Relaxed point defects in Ca2ZnP2 (Cmc21)

Each is one defect in a periodic cell, named by the atoms that it adds and removes. Nearby atoms may have rearranged, and its site needn't be the most stable one. Unless it was free, the lattice is the bulk crystal's, which may come from another functional.

P in place of one Ca atom (Ca19P21Zn10, charge -3), loosely relaxed in r2SCAN+rVV10:
50
Lattice="-2.027 -7.7111 -6.9459 2.027 -7.7111 6.9459 -8.108 0 6.9459" pbc="T T T"
Ca -2.138 -8.077 -3.767
Zn -4.028 -6.23 -2.245
P -1.96 -5.092 -1.915
P -4.025 -8.667 -1.537
Ca -1.984 -10.813 -1.362
Ca -1.958 -7.236 -0.13
Ca -6.091 -7.302 -0.009
Zn -1.837 -1.671 0.674
P -1.242 -14.805 0.76
Zn -4.007 -9.162 0.946
Zn -8.3 -9.002 0.913
Zn 0.034 -9.133 0.951
P -2.001 -10.29 1.508
P -6.124 -10.224 1.511
P 0.071 -2.744 1.618
P -3.961 -2.564 1.572
P 0.043 -6.771 1.796
P -3.992 -6.735 1.941
Ca -0.015 -12.409 1.963
P -8.011 -6.719 2
Ca -6.027 -4.571 2.156
Ca -1.928 -4.625 2.261
P -2.386 -13.984 2.378
Ca -4.219 -12.033 2.412
Ca -6.028 -8.194 3.385
Ca -1.882 -8.112 3.385
Ca -4.105 -0.467 3.458
Zn -8.062 -6.288 4.419
Zn -3.97 -6.278 4.495
Zn -6.109 -13.995 4.707
P -8.042 -12.72 5.024
P -6.008 -5.097 5.015
P -1.934 -5.182 5.117
P 0.014 -8.932 5.212
P -4.068 -12.792 5.255
P -8.08 -8.681 5.339
P -4.002 -8.691 5.414
Zn 0.255 -6.406 5.41
P -6.077 -0.976 5.433
Ca -1.985 -10.866 5.678
Ca -8.025 -3.168 5.653
Ca -4.003 -3.16 5.7
Ca -6.087 -10.824 5.76
Ca -6.043 -7.219 6.832
Ca -1.959 -7.293 7.055
Zn -4.046 -9.178 7.944
P -6.052 -10.313 8.567
P -4.086 -6.736 8.921
Ca -6.045 -4.612 9.166
Ca -6.118 -8.091 10.379

P in place of one Ca atom (Ca19P21Zn10, charge -2, atomic moments summing to 0.5 μB), loosely relaxed in r2SCAN+rVV10:
50
Lattice="-2.027 -7.7111 -6.9459 2.027 -7.7111 6.9459 -8.108 0 6.9459" pbc="T T T"
Ca -2.129 -8.105 -3.742
Zn -4.046 -6.264 -2.252
P -1.989 -5.087 -1.958
P -4.025 -8.671 -1.531
Ca -1.976 -10.807 -1.339
Ca -1.96 -7.216 -0.132
Ca -6.091 -7.305 -0.01
P -1.199 -14.81 0.697
Zn -1.841 -1.726 0.71
Zn -8.297 -9.014 0.906
Zn -4.003 -9.164 0.957
Zn 0.033 -9.119 0.959
P -1.992 -10.297 1.54
P -6.117 -10.229 1.512
P 0.073 -2.754 1.624
P -3.959 -2.563 1.582
P 0.04 -6.771 1.815
P -3.994 -6.738 1.945
Ca 0.04 -12.324 1.997
P -8.054 -6.72 1.979
Ca -6.026 -4.575 2.156
P -2.333 -14.03 2.304
Ca -1.929 -4.626 2.285
Ca -4.203 -12.054 2.382
Ca -6.046 -8.194 3.383
Ca -1.892 -8.114 3.394
Ca -4.106 -0.483 3.47
Zn -8.074 -6.284 4.408
Zn -3.981 -6.284 4.486
Zn -6.103 -13.997 4.717
P -8.034 -12.721 5.038
P -6.017 -5.104 5.005
P -1.945 -5.172 5.124
P -4.062 -12.803 5.224
P 0.005 -8.885 5.286
P -8.083 -8.673 5.35
P -4.014 -8.695 5.415
Zn 0.225 -6.357 5.353
P -6.079 -0.979 5.431
Ca -2.006 -10.871 5.679
Ca -8.023 -3.173 5.651
Ca -4.013 -3.166 5.701
Ca -6.085 -10.825 5.761
Ca -6.046 -7.211 6.84
Ca -2.003 -7.294 7.001
Zn -4.04 -9.172 7.949
P -6.042 -10.293 8.572
P -4.047 -6.732 8.923
Ca -6.037 -4.604 9.181
Ca -6.109 -8.075 10.389

P in place of one Zn atom (Ca20P21Zn9, charge +3), relaxed in r2SCAN+rVV10:
50
Lattice="-2.027 -7.7111 -6.9459 2.027 -7.7111 6.9459 -8.108 0 6.9459" pbc="T T T"
Ca -2.043 -8.154 -3.497
Zn -4.068 -6.236 -2.491
P -2.037 -5.049 -1.901
P -4.046 -8.679 -1.494
Ca -2.054 -10.899 -1.41
Ca -6.094 -7.216 -0.054
Ca -2.127 -7.126 -0.107
P -0.006 -9.042 0.892
Zn -8.092 -9.209 1.034
Zn -4.052 -9.109 0.96
Zn -2.039 -1.464 1.038
P -1.81 -10.194 1.439
P -4.11 -2.611 1.62
P -6.006 -10.332 1.652
P 0.013 -2.645 1.717
P 0.003 -6.983 1.849
P -2.038 -14.455 1.983
P -8.102 -6.756 2.026
P -4.044 -6.75 1.981
Ca -0.02 -12.331 2.234
Ca -6.061 -4.589 2.22
Ca -2.079 -4.549 2.244
Ca -4.059 -12.325 2.265
Ca -6.058 -8.174 3.435
Ca -4.059 -0.52 3.449
Ca -2.036 -8.22 3.471
Zn -8.105 -6.093 4.42
Zn -6.065 -14.008 4.507
Zn -4.05 -6.25 4.457
Zn 0.004 -6.339 4.706
P -8.123 -12.868 5.025
P -6.073 -5.054 5.04
P -2.02 -5.146 5.031
P -4.057 -12.816 5.074
P -4.064 -8.695 5.442
P 0.006 -8.705 5.49
P -6.075 -0.994 5.496
Ca -6.072 -10.908 5.591
P -8.097 -8.703 5.608
Ca -4.036 -3.149 5.738
Ca -2.046 -10.871 5.777
Ca -8.11 -3.147 5.831
Ca -5.979 -7.13 6.841
Ca -8.084 -14.948 6.924
Ca -2.042 -7.23 6.91
Zn -4.076 -9.121 7.912
P -6.296 -10.203 8.411
P -4.058 -6.77 8.945
Ca -6.014 -4.577 9.18
Ca -6.056 -8.226 10.43

P in place of one Zn atom (Ca20P21Zn9, charge +1), loosely relaxed in r2SCAN+rVV10:
50
Lattice="-2.027 -7.7111 -6.9459 2.027 -7.7111 6.9459 -8.108 0 6.9459" pbc="T T T"
Ca -2.034 -8.185 -3.504
Zn -4.038 -6.274 -2.472
P -2.018 -5.113 -1.916
P -4.02 -8.658 -1.478
Ca -2.079 -10.911 -1.307
Ca -6.077 -7.201 -0.078
Ca -0.012 -15.02 -0.038
Ca -1.882 -7.173 0.027
P 0.022 -9.374 0.64
Zn -8.07 -9.184 1.009
Zn -4.024 -9.079 0.957
Zn -2.056 -1.469 1.008
P -1.857 -10.285 1.467
P -5.989 -10.315 1.635
P -4.127 -2.603 1.606
P 0.006 -2.562 1.627
P -2.044 -14.487 1.98
P -8.086 -6.789 2.001
P -4.026 -6.726 1.984
Ca -0.006 -12.378 2.153
Ca -4.054 -12.346 2.155
P -0.006 -6.407 2.152
Ca -6.054 -4.605 2.233
Ca -2.043 -4.476 2.379
Ca -6.033 -8.184 3.436
Ca -1.951 -8.15 3.421
Ca -4.071 -0.5 3.436
Zn -8.098 -6.121 4.369
Zn -6.104 -14.002 4.486
Zn -4.053 -6.266 4.536
Zn -0.001 -6.134 4.53
P -4.033 -12.839 5.004
P -6.1 -5.109 5.073
P -8.078 -12.831 5.224
P -2.086 -5.089 5.205
P -8.093 -8.93 5.388
P -4.065 -8.67 5.448
P -6.091 -0.991 5.446
P -0.016 -8.714 5.462
Ca -6.001 -10.929 5.593
Ca -2.032 -10.881 5.751
Ca -8.129 -3.164 5.798
Ca -4.079 -3.134 5.758
Ca -2.037 -7.263 6.903
Ca -6.232 -7.182 6.985
Zn -4.102 -9.108 7.901
P -6.201 -10.345 8.401
P -4.097 -6.759 8.934
Ca -6.073 -4.471 9.338
Ca -6.181 -8.183 10.346

P in place of one Zn atom (Ca20P21Zn9, charge +2, atomic moments summing to 0.5 μB), relaxed in r2SCAN+rVV10:
50
Lattice="-2.027 -7.7111 -6.9459 2.027 -7.7111 6.9459 -8.108 0 6.9459" pbc="T T T"
Ca -2.029 -8.174 -3.482
Zn -4.051 -6.266 -2.476
P -2.025 -5.092 -1.918
P -4.03 -8.663 -1.475
Ca -2.077 -10.912 -1.334
Ca -6.087 -7.206 -0.07
Ca -1.969 -7.144 -0.019
P 0.009 -9.33 0.756
Zn -8.079 -9.202 1.013
Zn -4.042 -9.088 0.959
Zn -2.045 -1.473 1.018
P -1.857 -10.278 1.479
P -4.12 -2.604 1.595
P -5.996 -10.32 1.652
P 0.011 -2.597 1.679
P -2.034 -14.487 1.985
P -8.098 -6.778 2.004
P -4.034 -6.742 1.978
P -0.001 -6.524 2.061
Ca -4.058 -12.354 2.196
Ca -0.02 -12.378 2.177
Ca -6.042 -4.599 2.213
Ca -2.071 -4.502 2.337
Ca -6.051 -8.173 3.443
Ca -1.985 -8.176 3.431
Ca -4.066 -0.512 3.437
Zn -8.097 -6.04 4.335
Zn -6.091 -14.005 4.496
Zn -4.051 -6.256 4.499
Zn 0.002 -6.213 4.523
P -4.041 -12.833 5.031
P -6.086 -5.085 5.05
P -2.062 -5.108 5.139
P -8.097 -12.835 5.15
P -4.066 -8.666 5.448
P -8.094 -8.854 5.532
P -0.013 -8.708 5.457
P -6.081 -0.996 5.463
Ca -6.019 -10.922 5.597
Ca -2.037 -10.875 5.745
Ca -8.122 -3.152 5.82
Ca -4.06 -3.143 5.761
Ca -8.115 -14.997 6.9
Ca -2.027 -7.246 6.902
Ca -6.14 -7.147 6.933
Zn -4.086 -9.105 7.898
P -6.228 -10.315 8.422
P -4.087 -6.767 8.937
Ca -6.035 -4.514 9.286
Ca -6.131 -8.208 10.375

Ca in place of one P atom (Ca21P19Zn10, charge +1), relaxed in r2SCAN+rVV10:
50
Lattice="-2.027 -7.7111 -6.9459 2.027 -7.7111 6.9459 -8.108 0 6.9459" pbc="T T T"
Ca -2.074 -8.1 -3.506
Zn -4.08 -6.142 -2.548
P -2.036 -4.942 -2.054
P -4.046 -8.592 -1.451
Ca -2.041 -10.773 -1.282
Ca -2.044 -7.02 -0.11
Ca -6.13 -7.23 -0.033
Zn -2.07 -1.888 0.724
Zn -0.021 -8.963 0.941
Zn -4.016 -9.089 1.006
Zn -8.118 -9.172 1.075
P -6.03 -10.275 1.603
Ca -0.019 -12.44 1.702
P -1.931 -10.197 1.708
P -4.126 -2.64 1.848
P -8.135 -6.762 1.942
P -4.104 -6.609 1.936
P 0.026 -6.543 1.878
P 0.052 -2.616 1.899
P -2.047 -14.431 1.978
Ca -4.004 -12.229 2.212
Ca -6.201 -4.519 2.288
Ca -2.018 -4.495 2.454
Ca -2.157 -7.909 3.338
Ca -6.043 -8.154 3.428
Ca -4.052 -0.418 3.467
Ca 0.077 -9.966 4.013
Zn -8.102 -6.215 4.386
Zn 0.012 -6.423 4.525
Zn -4.041 -6.126 4.507
Zn -6.098 -13.923 4.656
P -6.064 -5.104 5.028
P -4.108 -12.807 5.094
P -2.001 -5.1 5.174
P -8.121 -12.828 5.288
P -8.103 -8.583 5.448
P -3.953 -8.733 5.48
P -6.196 -1.056 5.472
Ca -6.103 -10.765 5.743
Ca -4.048 -3.11 5.701
Ca -2.233 -11.086 6.113
Ca -7.944 -3.551 6.273
Ca 1.805 -7.524 6.835
Ca -1.88 -7.326 6.878
Ca -6.011 -7.143 6.885
Zn -4.034 -9.122 8.016
P -6.169 -10.19 8.631
P -3.974 -6.654 8.907
Ca -5.975 -4.474 9.424
Ca -5.92 -7.909 10.274

Ca in place of one P atom (Ca21P19Zn10, charge +3), loosely relaxed in r2SCAN+rVV10:
50
Lattice="-2.027 -7.7111 -6.9459 2.027 -7.7111 6.9459 -8.108 0 6.9459" pbc="T T T"
Ca -2.029 -8.107 -3.495
Zn -4.017 -6.207 -2.463
Ca -2.063 -10.73 -1.373
P -4.023 -8.609 -1.431
Ca -2.029 -7.066 -0.068
Ca -6.075 -7.188 -0.007
Ca -0.005 -12.5 0.955
Zn -4.011 -9.155 1.042
Zn -0.025 -9.12 0.969
Zn -8.047 -9.181 1.143
Zn -2.059 -1.669 1.146
P -1.939 -10.392 1.59
P -6.022 -10.338 1.681
P 0.038 -2.655 1.839
P -4.106 -2.645 1.839
P -1.987 -14.465 1.972
P -8.15 -6.711 1.983
P -4.026 -6.74 2.023
P -0.014 -6.738 2.007
Ca -4.02 -12.319 2.183
Ca -6.14 -4.577 2.347
Ca -2.072 -4.584 2.433
Ca -6.049 -8.163 3.436
Ca -2.039 -8.253 3.475
Ca -4.024 -0.451 3.511
Ca -0.026 -11.342 3.637
Zn -0.029 -6.059 4.332
Zn -6.082 -14.048 4.519
Zn -4.019 -6.267 4.532
Zn -8.084 -6.24 4.467
P -4.061 -12.854 5.024
P -8.12 -12.945 5.148
P -6.058 -5.113 5.117
P -2.003 -5.145 5.22
P -0.021 -9.204 5.49
P -4.059 -8.686 5.528
P -8.118 -8.608 5.467
P -6.046 -1.023 5.528
Ca -6.042 -10.788 5.551
Ca -4.001 -3.141 5.745
Ca -2.333 -10.922 6.093
Ca -7.826 -3.239 6.08
Ca 1.946 -7.602 6.869
Ca -6.075 -7.199 6.943
Ca -1.974 -7.342 6.952
Zn -4.1 -9.165 8.091
P -6.176 -10.398 8.541
P -4.055 -6.812 8.983
Ca -5.987 -4.603 9.25
Ca -6.093 -8.248 10.42

Ca in place of one P atom (Ca21P19Zn10, charge +5), relaxed in r2SCAN+rVV10:
50
Lattice="-2.027 -7.7111 -6.9459 2.027 -7.7111 6.9459 -8.108 0 6.9459" pbc="T T T"
Ca -1.883 -8.134 -3.486
Zn -4.001 -6.293 -2.605
P -2.05 -4.953 -1.994
P -4.014 -8.589 -1.523
Ca -1.951 -10.731 -1.192
Ca -6.179 -7.221 -0.083
Ca -1.904 -7.157 -0.099
Ca -4.09 -4.595 -0.076
Zn -4.031 -9.046 0.939
Zn 0.061 -9.11 0.98
Zn -8.063 -9.132 1.058
Zn -1.949 -1.398 1.536
P -6.001 -10.218 1.578
P -1.99 -10.149 1.632
P -3.99 -2.49 1.62
P 0.054 -2.549 1.633
Ca -4.083 -12.325 1.844
P -1.977 -14.452 1.917
P -4.068 -6.514 1.911
Ca 0.103 -12.249 2.049
P -8.054 -6.666 1.995
P 0.079 -6.624 1.99
Ca -6.177 -4.406 2.517
Ca -1.939 -4.373 2.482
Ca -2.054 -7.781 3.272
Ca -6.001 -8.119 3.402
Ca -4.115 -0.407 3.476
Ca -2.289 -10.738 4.326
Zn 0.106 -5.839 4.253
Zn -6.103 -13.903 4.402
Zn -8.032 -6.192 4.479
Zn -4.028 -6.14 4.59
P -4.034 -12.827 4.882
P -8.062 -12.78 5.124
P -6.027 -5.055 5.209
P -1.924 -5.137 5.234
P -3.891 -8.63 5.367
P -8.021 -8.592 5.457
P -6.194 -0.964 5.451
Ca -6.021 -10.805 5.649
Ca -4.018 -3.061 5.725
Ca -8.013 -3.256 5.855
Ca -1.954 -7.381 6.942
Ca -6.001 -7.216 6.901
Ca -8.023 -14.899 6.955
Zn -4.027 -9.17 7.904
P -6.043 -10.252 8.479
P -4.012 -6.723 8.876
Ca -5.938 -4.488 9.136
Ca -6 -8.138 10.281

Ca in place of one P atom (Ca21P19Zn10, charge -1), loosely relaxed in r2SCAN+rVV10:
50
Lattice="-2.027 -7.7111 -6.9459 2.027 -7.7111 6.9459 -8.108 0 6.9459" pbc="T T T"
Ca -2.052 -7.975 -3.473
Zn -4.035 -5.933 -2.404
P -4.011 -8.63 -1.403
Ca -2.051 -10.71 -1.339
Ca -2.039 -6.641 -0.236
Ca -6.051 -7.154 -0.041
Zn -2.04 -2.763 0.363
Zn -0.102 -9.045 0.944
Ca 0.038 -12.48 1.028
Zn -3.953 -9.099 1.017
Zn -8.013 -9.147 1.136
P -1.938 -10.397 1.604
P -6.013 -10.291 1.755
P -4.094 -2.598 1.783
P 0.058 -2.582 1.798
P -8.105 -6.733 1.902
P -1.972 -14.253 2.045
P -3.995 -6.706 2.026
P -0.016 -6.721 2.021
Ca -4.034 -12.299 2.165
Ca -6.142 -4.53 2.38
Ca -2.024 -4.582 2.544
Ca -2.043 -8.287 3.426
Ca -6.081 -8.029 3.466
Ca -3.949 -0.396 3.498
Ca -0.065 -11.515 3.892
Zn -0.032 -6.316 4.508
Zn -8.161 -5.953 4.505
Zn -6.187 -14.079 4.56
Zn -3.901 -6.297 4.618
P -4.282 -12.845 5.008
P -5.874 -5.165 5.108
P -8.185 -12.942 5.199
P -0.026 -9.044 5.348
P -1.943 -5.189 5.345
Ca -6.137 -10.753 5.497
P -4.049 -8.697 5.522
P -8.139 -8.562 5.477
P -6.047 -1.039 5.505
Ca -3.946 -3.121 5.807
Ca -7.695 -3.345 6.046
Ca -2.47 -11.05 6.059
Ca -6.069 -7.208 6.94
Ca 1.837 -7.712 6.995
Ca -1.846 -7.502 7.044
Zn -4.104 -9.177 8.092
P -6.197 -10.371 8.495
P -4.071 -6.806 8.985
Ca -6.031 -4.595 9.315
Ca -6.1 -8.296 10.389

Ca in place of one P atom (Ca21P19Zn10, charge -3, atomic moments summing to 0.7 μB), relaxed in r2SCAN+rVV10:
50
Lattice="-2.027 -7.7111 -6.9459 2.027 -7.7111 6.9459 -8.108 0 6.9459" pbc="T T T"
Ca -2.107 -7.974 -3.542
Zn -4.13 -6.1 -2.523
P -1.979 -5.052 -2.078
P -4.119 -8.553 -1.563
Ca -2.062 -10.737 -1.483
Ca -6.184 -7.253 -0.074
Ca -2.074 -7.118 -0.117
Ca -0.262 -15.07 -0.03
Zn -1.96 -2.058 0.651
Zn -4.066 -9.072 0.866
Zn -8.219 -9.133 1.05
Zn -0.011 -8.993 0.957
P -2.046 -10.172 1.345
P -6.09 -10.176 1.437
P 0.02 -6.429 1.779
P -8.156 -6.675 1.9
P -4.076 -6.697 1.943
P -4.083 -2.583 1.912
P -2.11 -14.213 2.024
Ca -0.111 -12.216 1.978
P 0.078 -2.598 2.056
Ca -6.142 -4.554 2.189
Ca -4.014 -12.07 2.253
Ca -2.125 -4.55 2.462
Ca -6.017 -8.187 3.423
Ca -2.022 -8.232 3.375
Ca -4.151 -0.303 3.399
Zn -8.069 -6.237 4.34
Zn -4.001 -6.243 4.47
Zn -6.13 -13.819 4.57
Zn -0.018 -6.402 4.583
Ca 0.836 -9.984 4.656
P -6.058 -5.117 4.975
P -4.114 -12.783 5.14
P -2.049 -5.098 5.203
P -8.151 -12.75 5.276
P -8.073 -8.6 5.422
P -6.354 -0.994 5.426
P -3.992 -8.82 5.517
Ca -4.133 -3.067 5.536
Ca -6.085 -10.818 5.895
Ca -2.078 -11.077 6.042
Ca -8.046 -4.226 6.75
Ca -5.911 -7.182 6.864
Ca -1.926 -7.375 6.969
Zn -4.052 -9.602 7.78
P -6.183 -10.163 8.698
P -4 -6.371 8.938
Ca -5.899 -4.319 9.499
Ca -5.975 -7.764 10.114

Ca in place of one P atom (Ca21P19Zn10, charge +2, atomic moments summing to 0.4 μB), loosely relaxed in r2SCAN+rVV10:
50
Lattice="-2.027 -7.7111 -6.9459 2.027 -7.7111 6.9459 -8.108 0 6.9459" pbc="T T T"
Ca -2.021 -8.049 -3.483
Zn -4.012 -6.078 -2.432
Ca -2.066 -10.719 -1.377
P -4.021 -8.61 -1.422
Ca -2.024 -7.008 -0.124
Ca -6.077 -7.187 -0.015
Ca -0.007 -12.507 0.953
Zn -3.997 -9.151 1.041
Zn -0.041 -9.121 0.96
Zn -2.058 -1.665 1.143
Zn -8.037 -9.173 1.151
P -1.937 -10.416 1.594
P -6.019 -10.328 1.721
P -4.106 -2.647 1.827
P -1.994 -14.479 1.949
P 0.045 -2.641 1.854
P -8.145 -6.709 1.957
P -4.008 -6.741 2.01
P -0.019 -6.74 2
Ca -4.018 -12.327 2.195
Ca -6.14 -4.576 2.359
Ca -2.07 -4.58 2.437
Ca -2.03 -8.287 3.469
Ca -6.081 -8.1 3.451
Ca -4.004 -0.439 3.516
Ca -0.005 -11.437 3.688
Zn -0.031 -6.078 4.329
Zn -6.117 -14.066 4.524
Zn -3.981 -6.269 4.524
Zn -8.134 -6.085 4.523
P -4.148 -12.862 5.025
P -8.139 -12.954 5.142
P -5.974 -5.132 5.121
P -1.982 -5.155 5.22
Ca -6.071 -10.779 5.522
P -0.012 -9.226 5.49
P -4.056 -8.698 5.518
P -8.117 -8.612 5.475
P -6.047 -1.05 5.518
Ca -3.985 -3.141 5.774
Ca -2.355 -10.96 6.062
Ca -7.805 -3.29 6.088
Ca 1.949 -7.617 6.863
Ca -1.974 -7.362 6.942
Ca -6.069 -7.214 6.932
Zn -4.104 -9.179 8.083
P -6.183 -10.405 8.531
P -4.059 -6.826 8.977
Ca -5.986 -4.613 9.247
Ca -6.103 -8.274 10.41

Ca in place of one P atom (Ca21P19Zn10, charge +4, atomic moments summing to 0.3 μB), relaxed in r2SCAN+rVV10:
50
Lattice="-2.027 -7.7111 -6.9459 2.027 -7.7111 6.9459 -8.108 0 6.9459" pbc="T T T"
Ca -1.905 -8.137 -3.5
Zn -4.008 -6.285 -2.611
P -2.049 -4.978 -2.005
P -4.014 -8.579 -1.511
Ca -1.958 -10.731 -1.198
Ca -6.171 -7.21 -0.086
Ca -1.9 -7.163 -0.096
Ca -4.068 -4.608 -0.06
Zn -4.027 -9.052 0.95
Zn -8.065 -9.126 1.036
Zn 0.058 -9.101 0.987
Zn -1.952 -1.422 1.432
P -6.004 -10.22 1.585
P -1.987 -10.16 1.645
P 0.064 -2.553 1.63
P -3.999 -2.514 1.651
P -1.977 -14.464 1.919
Ca -4.08 -12.332 1.867
P -4.055 -6.523 1.925
Ca 0.1 -12.269 2.019
P -8.064 -6.675 1.98
P 0.073 -6.599 1.971
Ca -6.181 -4.415 2.507
Ca -1.908 -4.379 2.507
Ca -2.018 -7.792 3.303
Ca -6.005 -8.113 3.398
Ca -4.095 -0.408 3.46
Zn 0.095 -5.929 4.33
Zn -6.095 -13.905 4.409
Ca -2.195 -10.689 4.381
Zn -8.039 -6.196 4.476
Zn -4.033 -6.131 4.596
P -4.016 -12.794 4.896
P -8.054 -12.757 5.121
P -1.946 -5.095 5.248
P -6.049 -5.036 5.209
P -3.919 -8.622 5.367
P -6.153 -0.954 5.44
P -8.025 -8.591 5.451
Ca -6.017 -10.788 5.643
Ca -4.027 -3.055 5.727
Ca -8.069 -3.194 5.826
Ca -8.077 -14.939 6.895
Ca -1.911 -7.394 6.885
Ca -6.004 -7.208 6.905
Zn -4.021 -9.162 7.908
P -6.046 -10.249 8.483
P -4.013 -6.734 8.882
Ca -5.952 -4.495 9.148
Ca -6.052 -8.142 10.321

Ca in place of one P atom (Ca21P19Zn10, charge -2, atomic moments summing to 0.3 μB), loosely relaxed in r2SCAN+rVV10:
50
Lattice="-2.027 -7.7111 -6.9459 2.027 -7.7111 6.9459 -8.108 0 6.9459" pbc="T T T"
Ca -2.05 -7.962 -3.459
Zn -4.019 -5.87 -2.438
P -4.021 -8.658 -1.398
Ca -2.049 -10.712 -1.344
Ca -2.034 -6.669 -0.248
Ca -6.043 -7.143 -0.037
Zn -2.036 -2.773 0.365
Zn -0.103 -9.065 0.919
Ca 0.035 -12.457 1.043
Zn -3.955 -9.111 1.014
Zn -8.016 -9.142 1.147
P -1.938 -10.398 1.58
P -6.017 -10.296 1.771
P -4.101 -2.594 1.789
P 0.065 -2.574 1.817
P -8.108 -6.722 1.902
P -1.972 -14.262 2.033
P -3.998 -6.714 2.032
P -0.018 -6.713 2.026
Ca -4.013 -12.292 2.182
Ca -6.195 -4.483 2.424
Ca -2.029 -4.593 2.539
Ca -2.027 -8.308 3.421
Ca -6.093 -8.018 3.473
Ca -3.939 -0.385 3.501
Ca -0.007 -11.496 3.924
Zn -0.033 -6.299 4.501
Zn -8.172 -5.925 4.509
Zn -6.194 -14.093 4.56
Zn -3.892 -6.305 4.62
P -4.291 -12.852 5.006
P -5.859 -5.178 5.125
P -8.185 -12.954 5.211
P -1.941 -5.183 5.339
P -0.033 -9.043 5.353
Ca -6.145 -10.76 5.492
P -4.046 -8.701 5.517
P -8.14 -8.588 5.463
P -6.04 -1.038 5.506
Ca -3.945 -3.13 5.818
Ca -2.474 -11.053 6.053
Ca -7.678 -3.354 6.057
Ca -6.085 -7.222 6.931
Ca 1.831 -7.704 6.986
Ca -1.843 -7.496 7.037
Zn -4.102 -9.169 8.077
P -6.196 -10.347 8.423
P -4.078 -6.806 8.984
Ca -6.042 -4.606 9.324
Ca -6.114 -8.342 10.392

Zn in place of one P atom (Ca20P19Zn11, charge +3), relaxed in r2SCAN+rVV10:
50
Lattice="-2.027 -7.7111 -6.9459 2.027 -7.7111 6.9459 -8.108 0 6.9459" pbc="T T T"
Ca -1.987 -8.217 -3.494
Zn -4.057 -6.305 -2.413
P -2.033 -5.078 -1.857
P -4.072 -8.693 -1.509
Ca -2.037 -10.864 -1.175
Ca -2.034 -7.249 -0.074
Ca -6.107 -7.244 -0.04
Zn -8.1 -9.172 1.016
Zn -4.062 -9.167 0.99
Zn 0.004 -9.191 0.982
Zn -2.034 -1.387 1.309
P -4.034 -2.558 1.503
P -0.023 -2.569 1.516
P -6.077 -10.319 1.584
P -2.015 -10.308 1.632
P -2.034 -14.474 1.949
P -4.073 -6.728 1.936
P 0.002 -6.769 1.955
P -8.089 -6.734 2.02
Ca -2.055 -4.556 2.121
Ca -6.077 -4.561 2.237
Ca -4.051 -12.229 2.286
Ca 0.018 -12.247 2.28
Ca -2.097 -8.13 3.329
Ca -6.054 -8.22 3.419
Ca -4.114 -0.492 3.451
Zn -0.001 -6.035 4.243
Zn -4.04 -6.246 4.41
Zn -6.106 -13.972 4.468
Zn -8.085 -6.28 4.483
P -2.006 -5.13 4.996
P -8.14 -12.869 5.052
P -4.096 -12.881 5.058
P -6.03 -5.149 5.061
P -3.945 -8.693 5.447
P -8.082 -8.692 5.451
P -6.193 -0.976 5.458
Zn -0.005 -8.695 5.589
Ca -2.187 -11.017 5.685
Ca -6.106 -10.88 5.709
Ca -7.958 -3.318 5.719
Ca -4.042 -3.181 5.737
Ca -6.057 -7.25 6.876
Ca -7.998 -14.849 7.005
Ca -2.142 -7.106 6.975
Zn -4.062 -9.174 7.927
P -6.069 -10.316 8.538
P -4.066 -6.711 8.933
Ca -6.049 -4.541 9.139
Ca -6.027 -8.154 10.281

Zn in place of one P atom (Ca20P19Zn11, charge -1, atomic moments summing to 0.7 μB), relaxed in r2SCAN+rVV10:
50
Lattice="-2.027 -7.7111 -6.9459 2.027 -7.7111 6.9459 -8.108 0 6.9459" pbc="T T T"
Ca -2.02 -8.109 -3.478
Zn -4.087 -6.117 -2.437
Zn -2.028 -5.027 -1.824
P -4.069 -8.687 -1.486
Ca -2.037 -10.842 -1.279
Ca -6.07 -7.188 -0.055
Ca -2.022 -7.238 -0.069
Ca -0.011 -14.932 -0.032
Zn -4.063 -9.176 0.985
Zn 0.007 -9.188 0.973
Zn -8.094 -9.147 1.037
Zn -2.033 -1.479 1.024
P -6.073 -10.337 1.622
P -2.024 -10.332 1.555
P -4.062 -2.61 1.661
P 0.022 -2.585 1.679
P -2.04 -14.448 1.982
P -4.045 -6.761 1.995
P 0.002 -6.772 1.992
P -8.091 -6.737 1.98
Ca -2.018 -4.586 2.191
Ca -4.041 -12.27 2.263
Ca -0.001 -12.266 2.262
Ca -6.079 -4.567 2.297
Ca -2.015 -8.256 3.426
Ca -6.078 -8.192 3.434
Ca -4.047 -0.463 3.446
Zn -6.126 -13.969 4.489
Zn -4.009 -6.25 4.475
Zn -0.01 -6.267 4.476
Zn -8.074 -6.131 4.528
P -8.144 -12.827 5.08
P -4.154 -12.803 5.066
P -5.991 -5.099 5.097
P -2.009 -5.1 5.056
P -8.083 -8.7 5.454
P -4.05 -8.681 5.462
P 0.003 -8.712 5.48
P -6.078 -0.97 5.469
Ca -6.123 -10.865 5.718
Ca -4.028 -3.141 5.722
Ca -2.121 -10.87 5.791
Ca -8.036 -3.144 5.794
Ca -6.084 -7.217 6.893
Ca -2.023 -7.212 6.892
Zn -4.059 -9.164 7.969
P -6.07 -10.339 8.535
P -4.063 -6.757 8.935
Ca -6.077 -4.575 9.206
Ca -6.095 -8.242 10.378
